Relaxed point defects in Ta2N (P-31m)

Each is one defect in a periodic cell, named by the atoms that it adds and removes. Nearby atoms may have rearranged, and its site needn't be the most stable one. Unless it was free, the lattice is the bulk crystal's, which may come from another functional.

Li in place of one Ta atom (LiN24Ta47), relaxed in r2SCAN:
72
Lattice="0 0 9.8561 5.2922 9.1664 0 -10.5844 0 0" pbc="T T T"
N -5.309 0 0.016
N -0.007 0 0.001
Ta -3.547 0 1.215
Ta -6.227 1.534 1.221
Ta -0.872 1.517 1.2
Ta -3.529 3.052 1.217
Ta 1.762 3.06 1.229
Ta -6.167 4.587 1.21
Ta -0.875 4.579 1.21
Ta -3.53 6.106 1.229
Ta 1.763 6.114 1.217
Ta -6.164 7.649 1.2
Ta -0.935 7.632 1.221
Li -8.809 0 1.252
N -2.641 1.523 2.461
N -7.95 1.561 2.464
N -0.004 3.045 2.462
N -5.29 3.061 2.463
N -5.296 6.121 2.462
N 0.002 6.105 2.463
N -2.658 7.605 2.464
N 2.651 7.644 2.461
Ta -7.054 0 3.634
Ta -1.736 0 3.699
Ta -9.655 1.54 3.722
Ta -4.411 1.528 3.705
Ta -1.759 3.049 3.71
Ta -7.039 3.073 3.727
Ta -4.415 4.585 3.715
Ta 0.877 4.581 3.715
Ta -1.746 6.094 3.727
Ta 3.533 6.118 3.71
Ta -4.363 7.626 3.722
Ta 0.881 7.639 3.705
N -10.572 0 4.93
N -5.311 0 4.907
N -2.647 4.574 4.936
N 2.646 4.592 4.936
Ta -8.819 0 6.15
Ta -3.536 0 6.134
Ta -6.186 1.537 6.113
Ta -0.877 1.527 6.144
Ta -3.537 3.047 6.142
Ta 1.756 6.12 6.142
Ta -6.169 7.639 6.144
Ta -0.894 7.63 6.113
Ta 1.763 3.061 6.153
Ta -6.183 4.595 6.156
Ta -0.891 4.572 6.156
Ta -3.529 6.106 6.153
N -7.938 1.537 7.387
N -2.653 1.524 7.384
N 0.007 3.027 7.411
N -5.301 3.051 7.383
N -5.286 6.139 7.411
N -0.008 6.115 7.383
N -2.646 7.629 7.387
N 2.639 7.642 7.384
Ta -7.013 0 8.574
Ta -1.783 0 8.633
Ta -4.415 1.536 8.645
Ta -1.761 3.044 8.64
Ta -7.059 3.051 8.648
Ta -4.412 4.579 8.64
Ta 0.88 4.587 8.64
Ta -1.767 6.115 8.648
Ta 3.531 6.122 8.64
Ta 0.877 7.63 8.645
Ta -9.679 1.51 8.699
Ta -4.386 7.657 8.699
N -2.65 4.574 9.85
N 2.642 4.592 9.85
